Relaxed point defects in Cd5Se4S (P3m1)

Each is one defect in a periodic cell, named by the atoms that it adds and removes. Nearby atoms may have rearranged, and its site needn't be the most stable one. Unless it was free, the lattice is the bulk crystal's, which may come from another functional.

One interstitial S atom (Cd40S9Se32, charge -1, atomic moments summing to 0.7 μB), relaxed in r2SCAN+rVV10:
81
Lattice="8.5622 0 0 4.2811 7.4151 0 0 0 34.9162" pbc="T T T"
Cd 0.053 0.036 0.031
Cd 4.32 0.036 0.03
Cd 2.185 3.735 0.031
Cd 6.468 3.741 0.004
S 4.312 2.493 0.744
S 8.579 2.492 0.749
S 10.729 6.198 0.715
S 6.446 6.186 0.752
Cd 10.657 6.137 3.249
Cd 4.255 2.44 3.287
Cd 8.474 2.44 3.29
Cd 6.372 6.086 3.292
Se 10.664 3.68 4.121
Se 8.53 7.378 4.127
Se 12.813 7.38 4.135
Se 6.383 3.667 4.27
Cd 0.047 0.035 6.783
Cd 4.343 0.026 6.778
Cd 2.186 3.761 6.772
Cd 6.466 3.74 6.986
S 4.263 2.467 7.474
S 8.636 2.473 7.497
S 6.457 6.244 7.497
S 10.741 6.203 7.522
Cd 4.114 2.36 10.038
Cd 8.647 2.357 10.064
Cd 10.695 6.15 10.079
Cd 6.384 6.277 10.067
Se 6.39 3.67 10.402
Se 10.686 3.716 11.045
Se 8.578 7.376 11.03
Se 12.822 7.387 11.091
Cd 6.359 3.625 12.98
Cd 4.325 0.003 13.757
Cd 0.291 0.152 13.841
Cd 2.192 3.753 13.77
Se 8.388 2.728 14.338
Se 6.559 5.845 14.279
Se 4.452 2.548 14.359
Se 10.853 6.268 14.581
S 1.953 1.155 15.918
Cd 8.511 2.296 17.148
Cd 4.124 2.398 17.075
Cd 6.25 6.21 17.064
Cd 10.551 6.087 17.218
Se 6.354 3.677 17.924
Se 10.617 3.684 18.213
Se 8.48 7.365 18.164
Se 12.634 7.27 18.279
Cd 6.455 3.75 20.53
Cd 0.03 0.042 20.835
Cd 4.344 0.055 20.753
Cd 2.205 3.804 20.789
Se 8.556 2.546 21.639
Se 6.463 6.161 21.639
Se 4.339 2.524 21.662
Se 10.704 6.227 21.784
Cd 8.457 2.417 24.236
Cd 6.336 6.097 24.237
Cd 4.221 2.419 24.26
Cd 10.593 6.105 24.372
Se 10.638 3.625 25.22
Se 6.364 3.667 25.233
Se 8.464 7.388 25.228
Se 12.791 7.377 25.197
Cd 0.054 0.052 27.805
Cd 4.324 0.059 27.834
Cd 2.189 3.748 27.827
Cd 6.477 3.763 27.841
Se 10.733 6.212 28.744
Se 4.314 2.511 28.764
Se 8.593 2.497 28.759
Se 6.447 6.219 28.761
Cd 4.207 2.416 31.386
Cd 8.5 2.416 31.382
Cd 6.354 6.132 31.382
Cd 10.639 6.128 31.371
Se 6.374 3.671 32.284
Se 10.653 3.675 32.303
Se 8.516 7.376 32.301
Se 12.795 7.378 32.304

One interstitial Se atom (Cd40S8Se33, charge -2), loosely relaxed in r2SCAN+rVV10:
81
Lattice="8.5622 0 0 4.2811 7.4151 0 0 0 34.9162" pbc="T T T"
Cd 4.357 0.062 0.003
Cd 6.451 3.779 0.016
Cd 0.033 0.047 0.057
Cd 2.214 3.799 0.08
S 8.591 2.532 0.576
S 6.47 6.238 0.632
S 4.321 2.506 0.689
S 10.724 6.241 0.758
Cd 8.491 2.507 3.132
Cd 6.421 6.223 3.203
Cd 4.248 2.407 3.271
Cd 10.592 6.22 3.379
Se 8.55 0.06 3.945
Se 6.39 3.75 4
Se 10.657 3.689 3.974
Se 4.196 0.024 4.259
Cd 8.646 0.151 6.65
Cd 10.685 3.72 6.676
Cd 6.431 3.895 6.696
S 10.796 6.221 6.913
Cd 4.262 0.119 7.109
S 4.301 2.698 7.341
S 8.511 2.575 7.441
S 6.29 6.248 7.496
Cd 10.898 6.09 9.452
Se 4.46 0.002 9.783
Cd 8.461 2.503 10.041
Cd 4.229 2.578 10.02
Cd 6.352 6.406 10.244
Se 10.618 3.889 10.724
Se 8.273 0.03 10.873
Se 6.373 3.856 11.064
Se 2.633 0.925 12.334
Cd 2.283 3.419 13.453
Cd 0.386 0.032 13.59
Cd 6.533 3.83 13.718
Cd 4.441 0.065 13.918
Se 10.89 6.066 14.339
Se 8.584 2.472 14.646
Se 4.473 2.613 14.844
Se 6.553 6.104 14.996
Cd 10.673 6.087 16.934
Cd 8.52 2.364 17.208
Cd 4.19 2.343 17.373
Cd 6.284 5.845 17.506
Se 8.548 7.229 18.146
Se 10.634 3.709 18.161
Se 12.751 7.312 18.193
Se 6.414 3.413 18.425
Cd 4.412 0.056 20.704
Cd 2.22 3.787 20.736
Cd 8.59 0.051 20.76
Cd 6.545 3.759 20.969
Se 4.313 2.492 21.722
Se 6.484 6.27 21.71
Se 8.687 2.473 21.779
Se 10.749 6.205 21.762
Cd 4.189 2.391 24.308
Cd 6.35 6.122 24.299
Cd 10.613 6.102 24.349
Cd 8.502 2.377 24.363
Se 6.365 3.658 25.22
Se 10.654 3.651 25.274
Se 12.789 7.338 25.269
Se 8.502 7.366 25.265
Cd 6.492 3.76 27.834
Cd 0.075 0.056 27.88
Cd 4.344 0.057 27.876
Cd 2.206 3.76 27.881
Se 4.335 2.515 28.761
Se 8.604 2.512 28.777
Se 6.473 6.206 28.766
Se 10.751 6.22 28.763
Cd 4.226 2.447 31.399
Cd 8.525 2.438 31.424
Cd 6.371 6.148 31.406
Cd 10.663 6.137 31.397
Se 6.388 3.689 32.263
Se 10.68 3.695 32.307
Se 8.54 7.399 32.257
Se 12.811 7.391 32.29

One interstitial Se atom (Cd40S8Se33, charge -1, atomic moments summing to 0.7 μB), relaxed in r2SCAN+rVV10:
81
Lattice="8.5622 0 0 4.2811 7.4151 0 0 0 34.9162" pbc="T T T"
Cd 8.586 0.061 0.008
Cd 6.438 3.791 0.017
Cd 10.753 3.795 0.022
S 8.576 2.532 0.616
S 4.296 2.523 0.717
S 10.703 6.249 0.716
S 6.446 6.253 0.674
Cd 8.485 2.487 3.153
Cd 6.38 6.239 3.224
Cd 4.207 2.437 3.279
Cd 10.553 6.238 3.279
Se 8.495 0.043 4.024
Se 10.622 3.736 4.015
Se 6.379 3.754 4.01
Se 4.186 0.037 4.274
Cd 8.549 0.131 6.685
Cd 10.616 3.817 6.667
Cd 6.451 3.913 6.66
Cd 4.209 0.184 7.04
S 10.704 6.261 7.248
S 4.262 2.763 7.274
S 8.494 2.575 7.471
S 6.272 6.269 7.506
Cd 4.276 2.86 9.845
Cd 10.664 6.153 9.806
Se 4.31 0.251 9.85
Cd 8.432 2.5 10.026
Cd 6.221 6.352 10.14
Se 10.604 3.811 10.842
Se 8.254 0.069 10.987
Se 6.399 3.883 11.066
Se 2.845 0.659 12.255
Cd 2.39 3.329 13.466
Cd 4.64 7.336 13.623
Cd 6.59 3.78 13.723
Cd 8.866 7.358 13.996
Se 10.978 5.934 14.433
Se 8.68 2.402 14.557
Se 4.541 2.506 14.804
Se 6.59 6.079 14.948
Cd 10.716 6.061 17.039
Cd 8.579 2.369 17.158
Cd 4.253 2.365 17.375
Cd 6.316 5.946 17.498
Se 8.59 7.255 18.13
Se 2.118 3.666 18.164
Se 12.776 7.353 18.186
Se 6.478 3.48 18.32
Cd 4.401 0.017 20.722
Cd 0.048 0.033 20.781
Cd 2.227 3.752 20.764
Cd 6.547 3.716 20.903
Se 4.334 2.464 21.691
Se 6.489 6.218 21.678
Se 10.761 6.184 21.735
Se 8.679 2.462 21.758
Cd 4.216 2.393 24.297
Cd 6.368 6.12 24.285
Cd 10.634 6.1 24.342
Cd 8.51 2.384 24.361
Se 2.11 3.645 25.247
Se 6.377 3.662 25.205
Se 4.245 7.339 25.243
Se 8.517 7.364 25.236
Cd 6.487 3.761 27.826
Cd 0.071 0.052 27.862
Cd 4.341 0.054 27.855
Cd 2.204 3.757 27.864
Se 4.333 2.511 28.745
Se 10.747 6.217 28.744
Se 8.6 2.51 28.755
Se 6.47 6.208 28.75
Cd 8.51 2.446 31.396
Cd 4.23 2.453 31.377
Cd 6.369 6.148 31.385
Cd 10.654 6.146 31.376
Se 6.383 3.696 32.275
Se 10.673 3.697 32.277
Se 8.531 7.407 32.25
Se 12.807 7.398 32.266
Cd 4.322 0.086 34.896

One interstitial Cd atom (Cd41S8Se32, charge +2), relaxed in r2SCAN+rVV10:
81
Lattice="8.5622 0 0 4.2811 7.4151 0 0 0 34.9162" pbc="T T T"
Cd 0.017 0.01 0.136
Cd 4.29 0.024 0.104
Cd 2.164 3.701 0.101
Cd 6.447 3.725 0.598
S 10.694 6.168 0.676
S 8.61 2.448 0.797
S 4.254 2.453 0.791
S 6.43 6.232 0.803
Cd 10.639 6.122 3.28
Cd 4.173 2.389 3.398
Cd 8.563 2.392 3.404
Cd 6.373 6.182 3.41
Se 6.382 3.664 4.099
Se 10.663 3.705 4.229
Se 8.554 7.358 4.228
Se 12.769 7.354 4.206
Cd 6.459 3.74 6.815
Cd 0.037 0.033 6.905
Cd 4.329 0.032 6.924
Cd 2.182 3.753 6.925
S 4.315 2.499 7.535
S 8.575 2.499 7.524
S 6.444 6.186 7.523
S 10.732 6.205 7.575
Cd 4.252 2.444 10.095
Cd 8.511 2.442 10.085
Cd 6.38 6.133 10.084
Cd 10.666 6.147 10.131
Se 6.399 3.689 10.991
Se 10.676 3.678 10.972
Se 8.528 7.399 10.973
Se 12.83 7.401 10.976
Cd 0.058 0.066 13.613
Cd 4.341 0.07 13.61
Cd 2.2 3.772 13.609
Cd 6.485 3.779 13.627
Se 4.324 2.525 14.514
Se 8.608 2.521 14.516
Se 6.465 6.237 14.516
Se 10.744 6.229 14.513
Cd 4.229 2.433 17.125
Cd 8.517 2.433 17.126
Cd 6.374 6.147 17.126
Cd 10.653 6.14 17.127
Se 6.392 3.687 18.045
Se 10.674 3.685 18.062
Se 8.533 7.395 18.061
Se 12.813 7.394 18.058
Cd 0.099 0.078 20.644
Cd 4.366 0.078 20.648
Cd 2.231 3.777 20.649
Cd 6.512 3.784 20.628
Se 4.357 2.533 21.61
Se 8.622 2.532 21.608
Se 6.49 6.226 21.611
Se 10.774 6.238 21.579
Cd 10.638 6.127 24.143
Cd 4.21 2.411 24.178
Cd 8.486 2.417 24.176
Cd 6.354 6.103 24.18
Se 10.652 3.674 25.131
Se 8.516 7.369 25.135
Se 12.801 7.374 25.139
Se 6.373 3.661 25.235
Cd 4.419 0.023 27.685
Cd 10.766 3.826 27.681
Cd 12.807 7.41 27.693
Cd 6.488 3.768 27.786
Se 4.277 2.481 28.787
Se 8.64 2.465 28.828
Se 10.729 6.197 28.783
Se 6.453 6.267 28.833
Cd 2.153 1.247 30.248
Cd 10.631 6.115 31.411
Cd 8.309 2.485 31.542
Cd 4.461 2.557 31.506
Cd 6.341 5.941 31.543
Se 4.197 0.008 32.259
Se 2.108 3.602 32.253
Se 12.822 7.385 32.306
Se 6.401 3.689 32.7

One interstitial Cd atom (Cd41S8Se32, charge +1, atomic moments summing to 0.6 μB), relaxed in r2SCAN+rVV10:
81
Lattice="8.5622 0 0 4.2811 7.4151 0 0 0 34.9162" pbc="T T T"
Cd 0.026 0.016 0.108
Cd 4.32 0.015 0.115
Cd 2.172 3.74 0.117
Cd 6.457 3.731 0.304
S 4.28 2.469 0.793
S 8.599 2.465 0.8
S 6.436 6.212 0.803
S 10.719 6.189 0.792
Cd 10.639 6.124 3.35
Cd 4.205 2.407 3.359
Cd 8.519 2.407 3.364
Cd 6.36 6.143 3.368
Se 6.378 3.666 4.189
Se 10.66 3.673 4.232
Se 8.522 7.372 4.233
Se 12.79 7.37 4.23
Cd 0.044 0.04 6.892
Cd 4.328 0.04 6.896
Cd 6.466 3.746 6.853
Cd 2.187 3.75 6.896
S 4.312 2.499 7.569
S 8.585 2.499 7.566
S 6.448 6.197 7.565
S 10.73 6.204 7.583
Cd 4.244 2.438 10.108
Cd 8.513 2.435 10.105
Cd 6.374 6.138 10.104
Cd 10.656 6.141 10.125
Se 6.397 3.687 11.01
Se 10.675 3.679 11
Se 8.528 7.395 11
Se 12.817 7.394 11.002
Cd 0.065 0.071 13.632
Cd 4.342 0.072 13.63
Cd 2.204 3.772 13.63
Cd 6.488 3.781 13.639
Se 4.33 2.527 14.533
Se 8.609 2.525 14.538
Se 6.468 6.236 14.538
Se 10.748 6.231 14.521
Cd 10.659 6.142 17.136
Cd 4.24 2.437 17.151
Cd 8.517 2.437 17.156
Cd 6.378 6.14 17.156
Se 6.396 3.687 18.079
Se 10.678 3.69 18.059
Se 8.54 7.394 18.06
Se 12.814 7.392 18.061
Cd 0.07 0.058 20.663
Cd 4.367 0.063 20.662
Cd 2.221 3.776 20.662
Cd 6.5 3.77 20.687
Se 4.332 2.514 21.596
Se 8.629 2.513 21.589
Se 6.481 6.236 21.588
Se 10.758 6.223 21.611
Cd 4.196 2.408 24.188
Cd 8.532 2.404 24.181
Cd 10.632 6.121 24.206
Cd 6.362 6.164 24.181
Se 6.387 3.678 25.028
Se 12.797 7.377 25.149
Se 10.663 3.671 25.173
Se 8.521 7.385 25.169
Cd 6.44 3.721 27.597
Cd 12.816 7.413 27.74
Cd 4.36 0.018 27.759
Cd 10.739 3.776 27.764
Se 8.519 2.5 28.746
Se 6.425 6.134 28.73
Se 4.332 2.507 28.777
Se 10.712 6.188 28.781
Cd 2.146 1.239 30.052
Cd 10.654 6.134 31.426
Cd 4.358 2.5 31.538
Cd 8.433 2.469 31.492
Cd 6.376 6.05 31.47
Se 10.68 3.684 32.344
Se 8.54 7.391 32.341
Se 12.812 7.38 32.333
Se 6.422 3.704 32.508

S in place of one Cd atom (Cd39S9Se32, charge +2), loosely relaxed in r2SCAN+rVV10:
80
Lattice="8.5622 0 0 4.2811 7.4151 0 0 0 34.9162" pbc="T T T"
Cd 6.472 3.743 -0.003
S 4.311 2.492 0.714
S 8.593 2.491 0.717
S 6.452 6.2 0.712
S 10.73 6.2 0.711
Cd 4.213 2.42 3.243
Cd 8.496 2.42 3.248
Cd 6.355 6.129 3.244
Cd 10.634 6.127 3.242
Se 6.377 3.675 4.172
Se 10.662 3.676 4.175
Se 8.52 7.384 4.173
Se 12.799 7.381 4.171
Cd 0.043 0.041 6.815
Cd 4.327 0.049 6.816
Cd 2.193 3.748 6.819
Cd 6.46 3.746 6.815
S 8.587 2.499 7.542
S 6.448 6.205 7.543
S 4.306 2.496 7.585
S 10.726 6.205 7.555
Cd 4.219 2.414 10.107
Cd 8.502 2.435 10.052
Cd 6.373 6.122 10.053
Cd 10.633 6.127 10.066
Se 6.39 3.679 11.017
Se 10.65 3.678 11.024
Se 8.518 7.366 11.039
Se 12.808 7.384 10.977
Cd 4.334 0.024 13.645
Cd 0.069 0.054 13.557
Cd 6.538 3.796 13.616
Cd 10.731 3.782 13.627
Se 4.339 2.531 14.442
Se 8.605 2.468 14.627
Se 6.426 6.232 14.643
Se 10.774 6.237 14.604
Cd 4.253 2.467 17.002
Cd 8.479 2.503 17.215
Cd 6.424 6.045 17.236
Cd 10.548 6.079 17.181
Se 4.227 0.048 18.021
Se 2.143 3.643 18.073
Se 6.35 3.632 18.209
Se 12.803 7.381 18.413
Cd 4.326 0.36 20.592
Cd 2.31 3.715 20.667
S 12.687 7.301 20.665
Cd 6.635 3.787 20.82
Se 10.464 6.171 21.528
Se 8.758 2.226 21.559
Se 6.619 6.334 21.561
Se 4.417 2.665 21.736
Cd 10.638 6.134 24.233
Cd 6.406 6.153 24.229
Cd 8.516 2.306 24.319
Cd 4.233 2.428 24.398
Se 6.44 3.684 25.097
Se 10.623 3.675 25.108
Se 4.251 7.278 25.168
Se 8.542 7.372 25.171
Cd 4.339 0.043 27.845
Cd 2.176 3.75 27.794
Cd 6.493 3.752 27.782
Cd 0.057 0.022 27.859
Se 4.319 2.52 28.657
Se 8.598 2.49 28.687
Se 6.47 6.192 28.704
Se 10.737 6.192 28.705
Cd 4.239 2.441 31.32
Cd 8.517 2.431 31.351
Cd 6.377 6.132 31.366
Cd 10.649 6.131 31.368
Se 10.682 3.674 32.25
Se 8.534 7.406 32.242
Se 12.816 7.39 32.248
Se 6.396 3.676 32.253
Cd 0.049 0.037 34.909
Cd 4.33 0.04 34.905
Cd 2.191 3.743 34.912

Se in place of one Cd atom (Cd39S8Se33, charge +2), loosely relaxed in r2SCAN+rVV10:
80
Lattice="8.5622 0 0 4.2811 7.4151 0 0 0 34.9162" pbc="T T T"
Cd 8.59 0.126 0.115
Cd 4.329 0.023 0.171
S 8.599 2.607 0.644
S 6.396 6.193 0.653
S 10.768 6.184 0.684
S 4.319 2.466 0.77
Cd 8.548 2.507 3.232
Cd 6.354 6.139 3.241
Cd 4.249 2.427 3.346
Cd 10.707 6.149 3.262
Se 8.551 0.042 4.103
Se 6.41 3.698 4.136
Se 8.541 7.353 4.108
Se 10.695 3.707 4.159
Cd 0.043 0.045 6.778
Cd 4.318 0.02 6.779
Cd 2.18 3.745 6.826
Cd 6.469 3.746 6.8
S 4.309 2.48 7.482
S 8.584 2.492 7.508
S 6.436 6.203 7.494
S 10.732 6.209 7.492
Cd 4.24 2.43 10.018
Cd 8.515 2.431 10.043
Cd 6.371 6.143 10.03
Cd 10.661 6.148 10.026
Se 6.393 3.689 10.947
Se 10.684 3.689 10.935
Se 8.536 7.393 10.938
Se 12.818 7.393 10.959
Cd 0.05 0.047 13.589
Cd 4.334 0.051 13.565
Cd 2.197 3.761 13.566
Cd 6.469 3.757 13.577
Se 4.308 2.5 14.51
Se 8.596 2.509 14.499
Se 6.458 6.212 14.509
Se 10.727 6.21 14.513
Cd 4.229 2.411 17.142
Cd 8.522 2.434 17.131
Cd 6.387 6.14 17.142
Cd 10.637 6.135 17.147
Se 6.392 3.677 18.063
Se 10.679 3.679 18.088
Se 8.533 7.388 18.131
Se 12.813 7.389 18.054
Cd 0.058 0.047 20.676
Cd 2.208 3.761 20.714
Cd 6.472 3.763 20.686
Cd 4.346 0.062 20.773
Se 8.597 2.504 21.632
Se 4.327 2.529 21.695
Se 6.443 6.21 21.652
Se 10.765 6.21 21.675
Cd 8.501 2.427 24.231
Cd 4.236 2.445 24.322
Cd 6.284 6.087 24.263
Cd 10.699 6.097 24.294
Se 8.507 7.335 25.072
Se 8.524 0.019 25.318
Se 6.417 3.665 25.315
Se 10.644 3.651 25.287
Cd 8.605 7.374 27.633
Cd 0.093 0.003 27.926
Cd 2.304 3.825 27.887
Cd 6.459 3.861 27.924
Se 4.358 2.391 28.625
Se 10.721 6.261 28.772
Se 6.5 6.281 28.907
Se 8.591 2.605 29.144
Cd 4.189 1.81 31.13
Cd 10.689 6.078 31.388
Se 8.494 2.948 31.521
Cd 6.134 6.142 31.525
Se 6.009 3.539 32.16
Se 2.564 3.595 32.194
Se 8.4 0.299 32.303
Se 8.485 7.016 32.42
Cd 2.261 3.736 34.89
Cd 6.409 3.727 34.91

Se in place of one Cd atom (Cd39S8Se33, charge +1, atomic moments summing to 0.6 μB), relaxed in r2SCAN+rVV10:
80
Lattice="8.5622 0 0 4.2811 7.4151 0 0 0 34.9162" pbc="T T T"
Cd 8.578 0.053 0.011
Cd 8.592 7.394 0.087
S 8.569 2.534 0.643
S 4.295 2.431 0.72
S 10.742 6.141 0.684
S 6.389 6.151 0.666
Cd 8.497 2.457 3.22
Cd 6.326 6.112 3.242
Cd 4.211 2.397 3.288
Cd 10.657 6.118 3.254
Se 6.367 3.664 4.143
Se 8.506 7.34 4.125
Se 12.792 7.413 4.119
Se 10.655 3.667 4.15
Cd 0.031 0.042 6.794
Cd 4.31 0.026 6.799
Cd 2.171 3.742 6.821
Cd 6.455 3.743 6.813
S 4.295 2.483 7.516
S 8.574 2.491 7.529
S 6.428 6.2 7.519
S 10.719 6.201 7.518
Cd 4.232 2.431 10.064
Cd 8.51 2.431 10.076
Cd 6.367 6.14 10.067
Cd 10.654 6.142 10.066
Se 6.386 3.685 10.986
Se 10.672 3.684 10.981
Se 8.528 7.389 10.98
Se 12.809 7.39 10.99
Cd 0.057 0.054 13.63
Cd 4.34 0.056 13.618
Cd 2.201 3.763 13.621
Cd 6.477 3.763 13.626
Se 4.32 2.508 14.548
Se 8.603 2.514 14.541
Se 6.465 6.22 14.547
Se 10.74 6.218 14.548
Cd 4.238 2.423 17.175
Cd 8.523 2.438 17.167
Cd 6.385 6.144 17.174
Cd 10.65 6.143 17.175
Se 6.397 3.685 18.095
Se 10.683 3.686 18.104
Se 8.538 7.392 18.135
Se 12.818 7.395 18.087
Cd 0.083 0.061 20.696
Cd 2.233 3.772 20.714
Cd 6.494 3.777 20.705
Cd 4.365 0.064 20.755
Se 8.621 2.521 21.637
Se 4.347 2.528 21.682
Se 6.469 6.224 21.665
Se 10.783 6.221 21.67
Cd 8.514 2.459 24.227
Cd 4.243 2.451 24.293
Cd 6.312 6.129 24.27
Cd 10.716 6.128 24.277
Se 8.533 7.359 25.087
Se 8.537 0.048 25.298
Se 6.415 3.689 25.274
Se 10.665 3.677 25.254
Cd 8.629 7.408 27.657
Cd 0.083 0.047 27.912
Cd 2.277 3.817 27.857
Cd 6.453 3.861 27.879
Se 4.352 2.424 28.642
Se 6.499 6.287 28.839
Se 10.736 6.258 28.755
Se 8.598 2.621 29.029
Cd 4.221 1.826 31.17
Se 8.564 3.171 31.402
Cd 10.782 6.116 31.385
Cd 6.125 6.115 31.455
Se 6.044 3.539 32.134
Se 2.523 3.59 32.147
Se 8.446 0.265 32.256
Se 8.5 6.971 32.359
Cd 2.208 3.694 34.872
Cd 6.405 3.699 34.852

Cd in place of one S atom (Cd41S7Se32, charge +2), relaxed in r2SCAN+rVV10:
80
Lattice="8.5622 0 0 4.2811 7.4151 0 0 0 34.9162" pbc="T T T"
S 6.458 6.197 0.744
S 4.29 2.436 0.781
S 10.679 6.2 0.778
Cd 8.677 2.561 1.421
Cd 4.2 2.388 3.334
Cd 10.595 6.128 3.327
Cd 6.463 6.189 3.267
Se 10.591 3.632 4.108
Se 6.253 3.767 4.234
Se 4.253 7.204 4.24
Se 8.541 7.395 4.265
Cd 8.359 2.329 4.626
Cd 4.337 0.045 6.949
Cd 2.221 3.765 6.858
Cd 6.34 3.81 6.99
Cd 4.32 7.304 7.001
S 8.548 2.466 7.377
S 4.265 2.486 7.6
S 6.486 6.22 7.636
S 10.696 6.167 7.599
Cd 8.517 2.435 10.078
Cd 4.218 2.422 10.187
Cd 6.393 6.148 10.222
Cd 10.639 6.128 10.187
Se 12.802 7.409 10.947
Se 6.403 3.662 10.952
Se 10.643 3.664 10.982
Se 8.54 7.393 11.042
Cd 0.055 0.064 13.638
Cd 6.489 3.752 13.644
Cd 4.343 0.054 13.721
Cd 2.176 3.747 13.668
Se 4.322 2.529 14.506
Se 8.594 2.503 14.528
Se 6.449 6.211 14.495
Se 10.761 6.208 14.506
Cd 4.24 2.447 17.163
Cd 8.514 2.433 17.187
Cd 6.378 6.145 17.153
Cd 10.667 6.142 17.163
Se 6.393 3.694 18.046
Se 10.675 3.687 18.042
Se 8.538 7.397 18.022
Se 12.821 7.388 18.048
Cd 0.074 0.061 20.676
Cd 4.353 0.061 20.653
Cd 2.217 3.772 20.672
Cd 6.493 3.772 20.674
Se 4.336 2.513 21.57
Se 8.618 2.52 21.567
Se 6.48 6.228 21.572
Se 10.754 6.229 21.57
Cd 4.221 2.42 24.175
Cd 8.502 2.424 24.17
Cd 6.361 6.132 24.177
Cd 10.639 6.134 24.176
Se 6.383 3.675 25.102
Se 10.663 3.677 25.101
Se 8.52 7.383 25.112
Se 12.803 7.386 25.103
Cd 0.091 0.075 27.687
Cd 4.37 0.07 27.698
Cd 2.229 3.778 27.684
Cd 6.513 3.778 27.686
Se 4.349 2.53 28.644
Se 6.484 6.23 28.649
Se 10.776 6.231 28.644
Se 8.631 2.527 28.661
Cd 4.236 2.431 31.214
Cd 8.527 2.445 31.228
Cd 6.383 6.142 31.221
Cd 10.655 6.139 31.213
Se 6.41 3.683 32.23
Se 10.685 3.689 32.232
Se 8.542 7.396 32.182
Se 12.822 7.411 32.222
Cd 4.302 0.012 34.75
Cd 2.392 3.849 34.774
Cd 6.217 3.825 34.776
Cd 4.283 7.16 34.762

Cd in place of one S atom (Cd41S7Se32, charge -2), relaxed in r2SCAN+rVV10:
80
Lattice="8.5622 0 0 4.2811 7.4151 0 0 0 34.9162" pbc="T T T"
Cd 0.033 0.049 0.026
Cd 6.44 3.77 0.042
Cd 8.555 7.411 0.013
Cd 2.174 3.766 0.078
S 4.295 2.463 0.653
S 10.712 6.234 0.711
S 8.562 2.507 0.756
S 6.401 6.207 0.806
Cd 4.317 2.441 3.204
Cd 8.454 2.471 3.284
Cd 10.776 6.297 3.276
Cd 6.256 6.169 3.385
Se 2.196 3.766 4.014
Se 8.528 7.393 4.115
Se 6.341 3.711 4.286
Se 8.533 0.105 4.457
Cd 8.878 2.732 6.38
Cd 2.749 4.075 6.626
Cd 4.344 0.022 6.777
Cd 6.604 3.83 7.186
Cd 0.161 0.226 7.444
S 4.407 2.488 7.579
S 10.772 6.279 7.611
S 6.538 6.271 7.663
Cd 8.425 2.274 9.344
Cd 4.178 2.431 10.141
Cd 10.646 6.042 10.164
Cd 6.29 6.057 10.189
Se 10.462 3.521 10.83
Se 6.476 3.518 10.892
Se 8.496 7.348 10.992
Se 12.744 7.403 11.024
Cd 10.654 3.673 13.449
Cd 6.471 3.7 13.498
Cd 4.342 0.045 13.603
Cd 4.316 7.372 13.61
Se 8.552 2.431 14.529
Se 4.259 2.525 14.465
Se 6.472 6.143 14.509
Se 10.7 6.104 14.502
Cd 4.183 2.401 17.077
Cd 8.477 2.385 17.137
Cd 6.348 6.089 17.115
Cd 10.602 6.077 17.113
Se 12.774 7.332 18.049
Se 8.499 7.367 18.046
Se 6.346 3.635 18.06
Se 10.638 3.633 18.078
Cd 0.058 0.043 20.665
Cd 4.34 0.05 20.661
Cd 2.205 3.757 20.691
Cd 6.477 3.756 20.674
Se 4.323 2.498 21.617
Se 8.599 2.499 21.602
Se 6.462 6.212 21.604
Se 10.738 6.216 21.611
Cd 4.217 2.416 24.243
Cd 8.497 2.42 24.23
Cd 6.358 6.129 24.232
Cd 10.635 6.13 24.239
Se 6.377 3.673 25.164
Se 10.657 3.672 25.166
Se 8.515 7.378 25.177
Se 12.798 7.381 25.162
Cd 0.047 0.053 27.8
Cd 4.336 0.055 27.817
Cd 2.197 3.756 27.804
Cd 6.469 3.755 27.802
Se 4.314 2.509 28.743
Se 8.594 2.509 28.723
Se 6.45 6.214 28.712
Se 10.738 6.211 28.731
Cd 4.207 2.425 31.4
Cd 8.499 2.435 31.371
Cd 6.345 6.126 31.356
Cd 10.641 6.126 31.382
Se 6.375 3.681 32.289
Se 10.648 3.679 32.313
Se 8.504 7.368 32.262
Se 12.798 7.393 32.279

Cd in place of one Se atom (Cd41S8Se31, charge +2), relaxed in r2SCAN+rVV10:
80
Lattice="8.5622 0 0 4.2811 7.4151 0 0 0 34.9162" pbc="T T T"
Cd 2.223 3.761 0.049
Cd 4.33 0.036 0.143
Cd 6.352 3.798 0.162
Cd 4.319 7.311 0.181
S 8.553 2.464 0.543
S 4.271 2.481 0.779
S 6.479 6.21 0.814
S 10.698 6.167 0.781
Cd 8.514 2.432 3.234
Cd 4.215 2.423 3.368
Cd 6.378 6.137 3.402
Cd 10.64 6.125 3.37
Se 6.404 3.653 4.137
Se 12.798 7.412 4.131
Se 10.636 3.658 4.161
Se 8.531 7.387 4.205
Cd 0.047 0.056 6.832
Cd 6.481 3.744 6.838
Cd 4.332 0.045 6.888
Cd 2.179 3.745 6.858
S 4.314 2.511 7.502
S 8.591 2.498 7.521
S 6.443 6.203 7.492
S 10.745 6.205 7.502
Cd 6.374 6.138 10.047
Cd 4.238 2.441 10.057
Cd 8.514 2.429 10.074
Cd 10.667 6.137 10.056
Se 6.392 3.687 10.947
Se 10.674 3.682 10.943
Se 8.536 7.391 10.923
Se 12.819 7.386 10.949
Cd 0.068 0.055 13.58
Cd 4.347 0.055 13.557
Cd 2.214 3.767 13.576
Cd 6.487 3.767 13.579
Se 4.332 2.507 14.48
Se 8.614 2.516 14.476
Se 6.475 6.223 14.483
Se 10.749 6.224 14.48
Cd 4.231 2.421 17.089
Cd 8.513 2.43 17.083
Cd 6.372 6.136 17.093
Cd 10.65 6.14 17.09
Se 6.392 3.679 18.019
Se 10.674 3.682 18.015
Se 8.531 7.387 18.032
Se 12.813 7.392 18.018
Cd 0.101 0.09 20.6
Cd 4.381 0.088 20.618
Cd 2.242 3.795 20.596
Cd 6.525 3.796 20.6
Se 4.36 2.548 21.563
Se 8.643 2.543 21.575
Se 6.494 6.246 21.566
Se 10.787 6.244 21.562
Cd 4.229 2.438 24.129
Cd 8.533 2.45 24.139
Cd 6.378 6.138 24.136
Cd 10.659 6.129 24.128
Se 8.54 0.001 25.133
Se 6.411 3.68 25.145
Se 8.543 7.395 25.08
Se 10.684 3.689 25.171
Cd 4.287 0.01 27.638
Cd 2.362 3.838 27.719
Cd 6.243 3.805 27.69
Cd 4.275 7.205 27.674
Se 6.456 6.203 28.736
Se 4.295 2.416 28.784
Se 10.662 6.225 28.779
Cd 8.676 2.569 29.301
Cd 10.605 6.138 31.444
Cd 6.464 6.187 31.371
Cd 4.207 2.392 31.456
Se 10.608 3.646 32.215
Se 6.268 3.765 32.325
Se 4.263 7.211 32.339
Se 8.541 7.394 32.369
Cd 8.384 2.338 32.629
